Relaxed structures from a DFT study of RuO4 adsorbed on hydroxylated wurtzite ZnO(10-10), with 3.0 terminal OH, 3.0 bridging OH and 3.0 H2O per nm²

They can include metastable forms and reference structures, such as a clean host or a free molecule. Learned potentials proposed many of the starting structures, and made any amorphous part.

A slab (H32O84RuZn64), relaxed in r2SCAN+rVV10 with the first 88 atoms held:
181
Lattice="12.9027 0 0 0 10.3924 0 0 0 31" pbc="T T F"
H 1.854 4.167 5.003
H 8.318 4.17 5.008
H 1.847 9.373 5
H 8.319 9.37 5.009
H 6.069 4.037 5.57
H 12.515 4.037 5.569
H 6.075 9.238 5.571
H 12.517 9.236 5.568
O 1.286 4.003 5.761
O 5.088 4.026 5.765
O 7.744 4.007 5.762
O 11.533 4.026 5.764
O 1.282 9.206 5.76
O 5.092 9.226 5.764
O 7.747 9.205 5.763
O 11.533 9.224 5.76
H 4.942 3.122 6.176
H 11.389 3.121 6.174
H 4.946 8.321 6.171
H 11.388 8.32 6.169
H 1.544 2.453 6.562
H 7.999 2.456 6.565
H 1.546 7.647 6.561
H 8.002 7.651 6.565
O 4.84 1.925 7.349
O 11.291 1.925 7.347
Zn 1.596 5.087 7.326
Zn 8.048 5.091 7.327
O 4.841 7.121 7.347
O 11.292 7.121 7.347
Zn 1.595 10.286 7.326
Zn 8.048 10.287 7.33
Zn 4.858 0.016 7.388
Zn 11.307 0.016 7.384
O 1.598 1.899 7.387
O 8.049 1.902 7.389
Zn 4.857 5.213 7.388
Zn 11.308 5.212 7.388
O 1.599 7.095 7.386
O 8.051 7.097 7.39
Zn 3.285 2.573 8.286
Zn 6.37 2.577 8.334
Zn 9.738 2.574 8.288
Zn 12.822 2.575 8.333
O 3.223 4.545 8.29
O 9.675 4.546 8.292
Zn 3.287 7.769 8.285
Zn 6.372 7.772 8.333
Zn 9.739 7.77 8.288
Zn 12.823 7.772 8.332
O 3.223 9.742 8.289
O 9.676 9.742 8.292
O 0.008 4.541 8.365
O 6.46 4.542 8.366
O 0.007 9.737 8.365
O 6.46 9.737 8.367
O 3.217 1.942 10.145
O 9.669 1.943 10.146
O 3.217 7.139 10.144
O 9.669 7.139 10.147
O 0 1.941 10.18
O 6.451 1.942 10.181
Zn 0.002 5.164 10.217
Zn 3.221 5.161 10.169
Zn 6.453 5.164 10.218
Zn 9.673 5.161 10.171
O 0 7.138 10.18
O 6.451 7.138 10.181
Zn 0.001 10.359 10.217
Zn 3.221 10.357 10.169
Zn 6.452 10.36 10.218
Zn 9.673 10.357 10.171
Zn 1.617 2.58 11.08
Zn 4.825 2.575 11.082
Zn 8.068 2.58 11.08
Zn 11.278 2.576 11.082
O 1.624 4.546 11.136
O 4.824 4.545 11.131
O 8.075 4.546 11.136
O 11.277 4.545 11.132
Zn 1.617 7.777 11.079
Zn 4.826 7.771 11.081
Zn 8.068 7.777 11.08
Zn 11.279 7.772 11.082
O 1.623 9.742 11.136
O 4.824 9.74 11.131
O 8.075 9.743 11.136
O 11.276 9.74 11.132
O 1.596 1.964 12.953
O 4.843 1.959 12.956
O 8.05 1.964 12.952
O 11.294 1.96 12.957
Zn 1.606 5.191 12.988
Zn 4.842 5.185 12.983
Zn 8.06 5.19 12.989
Zn 11.291 5.184 12.985
O 1.595 7.159 12.951
O 4.844 7.157 12.957
O 8.049 7.159 12.953
O 11.292 7.157 12.958
Zn 1.602 10.389 12.985
Zn 4.842 10.379 12.982
Zn 8.063 10.387 12.988
Zn 11.293 10.38 12.984
Zn 3.216 2.587 13.871
Zn 6.45 2.582 13.914
Zn 9.669 2.585 13.878
Zn 12.898 2.58 13.919
O 0.001 4.558 13.926
O 3.221 4.558 13.901
O 6.453 4.56 13.93
O 9.672 4.557 13.905
Zn 3.215 7.777 13.872
Zn 6.451 7.774 13.919
Zn 9.667 7.778 13.882
Zn 12.899 7.777 13.916
O 3.217 9.75 13.891
O 0.002 9.755 13.931
O 6.455 9.751 13.919
O 9.674 9.752 13.902
Zn 3.278 0.002 15.728
O 3.209 1.965 15.72
O 9.661 1.96 15.725
Zn 3.298 5.189 15.747
O 3.207 7.155 15.722
O 9.655 7.157 15.729
Zn 9.756 10.388 15.747
O 6.447 1.965 15.79
O 12.897 1.964 15.796
Zn 6.386 5.188 15.791
Zn 9.748 5.193 15.752
Zn 12.833 5.189 15.785
O 6.447 7.161 15.8
O 12.899 7.161 15.793
Zn 6.396 10.385 15.775
Zn 12.832 10.384 15.791
Zn 4.816 2.635 16.695
Zn 11.264 2.632 16.703
O 1.617 4.512 16.688
O 4.831 4.544 16.737
O 8.069 4.509 16.694
O 11.284 4.54 16.73
Zn 4.812 7.83 16.689
Zn 11.263 7.826 16.701
O 1.619 9.711 16.694
O 4.823 9.743 16.688
O 8.077 9.711 16.677
O 11.284 9.735 16.736
Zn 1.62 2.508 16.763
Zn 8.071 2.503 16.765
Zn 1.62 7.708 16.761
Zn 8.067 7.709 16.784
H 1.662 5.064 17.514
H 8.123 5.064 17.519
H 1.682 10.26 17.521
H 8.111 10.252 17.51
H 4.717 0.521 17.819
H 11.176 0.541 17.915
H 4.721 5.731 17.914
H 11.197 5.737 17.912
O 1.95 1.426 18.323
O 4.6 1.406 18.291
O 8.37 1.417 18.328
O 11.027 1.445 18.323
O 1.921 6.606 18.316
O 4.542 6.636 18.315
O 8.399 6.596 18.323
O 11.047 6.639 18.322
H 3.619 1.428 18.499
H 10.045 1.454 18.518
H 3.545 6.635 18.475
H 10.063 6.644 18.512
O 6.413 8.866 19.013
H 1.39 1.581 19.088
H 7.796 1.579 19.082
H 1.385 6.793 19.091
H 7.849 6.787 19.087
O 3.7 9.116 19.48
Ru 5.215 8.964 20.205
O 5.259 7.599 21.185
O 5.508 10.319 21.157

A slab (H32O84RuZn64), relaxed in r2SCAN+rVV10 with the first 88 atoms held:
181
Lattice="12.9027 0 0 0 10.3924 0 0 0 31" pbc="T T F"
H 1.854 4.167 5.003
H 8.318 4.17 5.008
H 1.847 9.373 5
H 8.319 9.37 5.009
H 6.069 4.037 5.57
H 12.515 4.037 5.569
H 6.075 9.238 5.571
H 12.517 9.236 5.568
O 1.286 4.003 5.761
O 5.088 4.026 5.765
O 7.744 4.007 5.762
O 11.533 4.026 5.764
O 1.282 9.206 5.76
O 5.092 9.226 5.764
O 7.747 9.205 5.763
O 11.533 9.224 5.76
H 4.942 3.122 6.176
H 11.389 3.121 6.174
H 4.946 8.321 6.171
H 11.388 8.32 6.169
H 1.544 2.453 6.562
H 7.999 2.456 6.565
H 1.546 7.647 6.561
H 8.002 7.651 6.565
O 4.84 1.925 7.349
O 11.291 1.925 7.347
Zn 1.596 5.087 7.326
Zn 8.048 5.091 7.327
O 4.841 7.121 7.347
O 11.292 7.121 7.347
Zn 1.595 10.286 7.326
Zn 8.048 10.287 7.33
Zn 4.858 0.016 7.388
Zn 11.307 0.016 7.384
O 1.598 1.899 7.387
O 8.049 1.902 7.389
Zn 4.857 5.213 7.388
Zn 11.308 5.212 7.388
O 1.599 7.095 7.386
O 8.051 7.097 7.39
Zn 3.285 2.573 8.286
Zn 6.37 2.577 8.334
Zn 9.738 2.574 8.288
Zn 12.822 2.575 8.333
O 3.223 4.545 8.29
O 9.675 4.546 8.292
Zn 3.287 7.769 8.285
Zn 6.372 7.772 8.333
Zn 9.739 7.77 8.288
Zn 12.823 7.772 8.332
O 3.223 9.742 8.289
O 9.676 9.742 8.292
O 0.008 4.541 8.365
O 6.46 4.542 8.366
O 0.007 9.737 8.365
O 6.46 9.737 8.367
O 3.217 1.942 10.145
O 9.669 1.943 10.146
O 3.217 7.139 10.144
O 9.669 7.139 10.147
O 0 1.941 10.18
O 6.451 1.942 10.181
Zn 0.002 5.164 10.217
Zn 3.221 5.161 10.169
Zn 6.453 5.164 10.218
Zn 9.673 5.161 10.171
O 0 7.138 10.18
O 6.451 7.138 10.181
Zn 0.001 10.359 10.217
Zn 3.221 10.357 10.169
Zn 6.452 10.36 10.218
Zn 9.673 10.357 10.171
Zn 1.617 2.58 11.08
Zn 4.825 2.575 11.082
Zn 8.068 2.58 11.08
Zn 11.278 2.576 11.082
O 1.624 4.546 11.136
O 4.824 4.545 11.131
O 8.075 4.546 11.136
O 11.277 4.545 11.132
Zn 1.617 7.777 11.079
Zn 4.826 7.771 11.081
Zn 8.068 7.777 11.08
Zn 11.279 7.772 11.082
O 1.623 9.742 11.136
O 4.824 9.74 11.131
O 8.075 9.743 11.136
O 11.276 9.74 11.132
O 1.599 1.963 12.952
O 4.842 1.96 12.957
O 8.048 1.965 12.953
O 11.294 1.96 12.957
Zn 1.608 5.19 12.99
Zn 4.839 5.184 12.984
Zn 8.058 5.19 12.989
Zn 11.294 5.185 12.984
O 1.598 7.159 12.952
O 4.84 7.157 12.957
O 8.047 7.159 12.952
O 11.296 7.157 12.958
Zn 1.611 10.387 12.988
Zn 4.841 10.379 12.984
Zn 8.053 10.389 12.986
Zn 11.294 10.38 12.983
Zn -0.001 2.582 13.915
Zn 3.217 2.584 13.879
Zn 6.447 2.58 13.919
Zn 9.668 2.587 13.872
O 0.002 4.56 13.931
O 3.221 4.557 13.905
O 6.452 4.558 13.926
O 9.673 4.559 13.902
Zn 0.001 7.774 13.92
Zn 3.215 7.778 13.882
Zn 6.447 7.777 13.916
Zn 9.667 7.777 13.873
O 0.004 9.752 13.921
O 3.223 9.752 13.902
O 6.453 9.755 13.931
O 9.669 9.75 13.891
Zn 9.73 0.002 15.729
O 3.209 1.959 15.725
O 9.661 1.965 15.721
Zn 9.75 5.189 15.748
O 3.204 7.157 15.729
O 9.659 7.155 15.723
Zn 3.305 10.388 15.748
O 6.446 1.963 15.796
O 12.899 1.965 15.791
Zn 3.297 5.193 15.753
Zn 6.381 5.188 15.785
Zn 12.838 5.188 15.791
O 6.447 7.161 15.793
O 12.898 7.161 15.8
Zn 6.381 10.384 15.791
Zn 12.848 10.386 15.777
Zn 4.812 2.632 16.703
Zn 11.268 2.636 16.696
O 1.618 4.509 16.695
O 4.832 4.54 16.731
O 8.069 4.512 16.688
O 11.283 4.544 16.739
Zn 4.812 7.826 16.701
Zn 11.264 7.831 16.69
O 1.626 9.711 16.678
O 4.833 9.735 16.736
O 8.071 9.711 16.694
O 11.274 9.743 16.689
Zn 1.621 2.503 16.766
Zn 8.071 2.508 16.764
Zn 1.616 7.709 16.784
Zn 8.071 7.708 16.761
H 1.673 5.064 17.519
H 8.113 5.065 17.514
H 1.66 10.25 17.512
H 8.133 10.259 17.522
H 11.167 0.522 17.82
H 4.725 0.541 17.916
H 4.745 5.737 17.912
H 11.173 5.731 17.914
O 1.92 1.419 18.329
O 4.576 1.445 18.324
O 8.4 1.426 18.323
O 11.05 1.406 18.292
O 1.948 6.596 18.323
O 4.596 6.64 18.323
O 8.374 6.606 18.316
O 10.995 6.636 18.316
H 10.069 1.428 18.5
H 3.594 1.455 18.518
H 3.612 6.644 18.512
H 9.998 6.634 18.476
O 12.87 8.867 19.016
H 1.349 1.582 19.085
H 7.841 1.582 19.088
H 1.397 6.786 19.087
H 7.837 6.792 19.091
O 10.156 9.114 19.483
Ru 11.671 8.965 20.208
O 11.718 7.601 21.19
O 11.963 10.321 21.157

A slab (H32O84RuZn64), relaxed in r2SCAN+rVV10 with the first 88 atoms held:
181
Lattice="12.9027 0 0 0 10.3924 0 0 0 31" pbc="T T F"
H 1.854 4.167 5.003
H 8.318 4.17 5.008
H 1.847 9.373 5
H 8.319 9.37 5.009
H 6.069 4.037 5.57
H 12.515 4.037 5.569
H 6.075 9.238 5.571
H 12.517 9.236 5.568
O 1.286 4.003 5.761
O 5.088 4.026 5.765
O 7.744 4.007 5.762
O 11.533 4.026 5.764
O 1.282 9.206 5.76
O 5.092 9.226 5.764
O 7.747 9.205 5.763
O 11.533 9.224 5.76
H 4.942 3.122 6.176
H 11.389 3.121 6.174
H 4.946 8.321 6.171
H 11.388 8.32 6.169
H 1.544 2.453 6.562
H 7.999 2.456 6.565
H 1.546 7.647 6.561
H 8.002 7.651 6.565
O 4.84 1.925 7.349
O 11.291 1.925 7.347
Zn 1.596 5.087 7.326
Zn 8.048 5.091 7.327
O 4.841 7.121 7.347
O 11.292 7.121 7.347
Zn 1.595 10.286 7.326
Zn 8.048 10.287 7.33
Zn 4.858 0.016 7.388
Zn 11.307 0.016 7.384
O 1.598 1.899 7.387
O 8.049 1.902 7.389
Zn 4.857 5.213 7.388
Zn 11.308 5.212 7.388
O 1.599 7.095 7.386
O 8.051 7.097 7.39
Zn 3.285 2.573 8.286
Zn 6.37 2.577 8.334
Zn 9.738 2.574 8.288
Zn 12.822 2.575 8.333
O 3.223 4.545 8.29
O 9.675 4.546 8.292
Zn 3.287 7.769 8.285
Zn 6.372 7.772 8.333
Zn 9.739 7.77 8.288
Zn 12.823 7.772 8.332
O 3.223 9.742 8.289
O 9.676 9.742 8.292
O 0.008 4.541 8.365
O 6.46 4.542 8.366
O 0.007 9.737 8.365
O 6.46 9.737 8.367
O 3.217 1.942 10.145
O 9.669 1.943 10.146
O 3.217 7.139 10.144
O 9.669 7.139 10.147
O 0 1.941 10.18
O 6.451 1.942 10.181
Zn 0.002 5.164 10.217
Zn 3.221 5.161 10.169
Zn 6.453 5.164 10.218
Zn 9.673 5.161 10.171
O 0 7.138 10.18
O 6.451 7.138 10.181
Zn 0.001 10.359 10.217
Zn 3.221 10.357 10.169
Zn 6.452 10.36 10.218
Zn 9.673 10.357 10.171
Zn 1.617 2.58 11.08
Zn 4.825 2.575 11.082
Zn 8.068 2.58 11.08
Zn 11.278 2.576 11.082
O 1.624 4.546 11.136
O 4.824 4.545 11.131
O 8.075 4.546 11.136
O 11.277 4.545 11.132
Zn 1.617 7.777 11.079
Zn 4.826 7.771 11.081
Zn 8.068 7.777 11.08
Zn 11.279 7.772 11.082
O 1.623 9.742 11.136
O 4.824 9.74 11.131
O 8.075 9.743 11.136
O 11.276 9.74 11.132
O 1.597 1.962 12.951
O 4.843 1.96 12.957
O 8.047 1.963 12.953
O 11.291 1.959 12.955
Zn 1.607 5.191 12.988
Zn 4.842 5.184 12.984
Zn 8.058 5.191 12.989
Zn 11.29 5.184 12.984
O 1.597 7.159 12.951
O 4.843 7.157 12.957
O 8.047 7.16 12.953
O 11.293 7.156 12.956
Zn 1.608 10.386 12.989
Zn 4.842 10.38 12.984
Zn 8.059 10.387 12.989
Zn 11.291 10.379 12.985
Zn 3.216 2.584 13.873
Zn 6.449 2.581 13.919
Zn 9.667 2.583 13.877
Zn 12.898 2.581 13.912
O 0.002 4.558 13.925
O 3.221 4.556 13.901
O 6.452 4.559 13.93
O 9.671 4.555 13.902
Zn 3.217 7.78 13.873
Zn 6.449 7.777 13.92
Zn 9.667 7.78 13.875
Zn 12.899 7.776 13.914
O 0.002 9.754 13.926
O 3.222 9.753 13.903
O 6.453 9.755 13.93
O 9.672 9.752 13.903
O 3.206 1.958 15.72
O 9.658 1.958 15.723
Zn 3.296 5.195 15.744
Zn 9.749 5.191 15.749
O 3.206 7.159 15.721
O 9.661 7.155 15.721
Zn 3.3 10.385 15.748
O 6.444 1.966 15.798
O 12.893 1.962 15.787
Zn 6.385 5.191 15.79
Zn 12.831 5.189 15.783
O 6.444 7.164 15.799
O 12.897 7.161 15.79
Zn 6.391 10.385 15.789
Zn 9.749 10.386 15.751
Zn 12.833 10.383 15.785
Zn 4.809 2.638 16.692
Zn 11.263 2.631 16.698
O 1.617 4.515 16.688
O 4.828 4.544 16.729
O 8.069 4.514 16.693
O 11.283 4.539 16.729
Zn 4.808 7.827 16.702
Zn 11.264 7.827 16.699
O 1.62 9.712 16.691
O 4.838 9.739 16.734
O 8.069 9.707 16.698
O 11.284 9.736 16.731
Zn 1.613 2.51 16.751
Zn 8.072 2.511 16.767
Zn 1.616 7.707 16.759
Zn 8.075 7.702 16.768
H 1.661 5.066 17.514
H 8.125 5.074 17.516
H 1.667 10.262 17.517
H 8.134 10.277 17.514
H 11.192 0.543 17.913
H 4.694 0.555 17.898
H 4.713 5.725 17.908
H 11.191 5.74 17.914
O 1.911 1.43 18.321
O 8.399 1.412 18.313
O 11.045 1.446 18.322
O 4.54 1.457 18.309
O 1.915 6.619 18.321
O 4.55 6.631 18.31
O 8.401 6.605 18.315
O 11.041 6.643 18.321
H 3.551 1.464 18.492
H 10.063 1.454 18.517
H 3.562 6.644 18.489
H 10.055 6.649 18.508
H 7.809 1.511 19.065
H 1.341 1.594 19.076
H 1.358 6.798 19.084
H 7.84 6.786 19.076
O 4.128 9.161 19.63
O 6.418 0.174 20.192
O 6.45 7.817 20.237
Ru 5.525 9.188 20.57
O 5.109 9.209 22.2
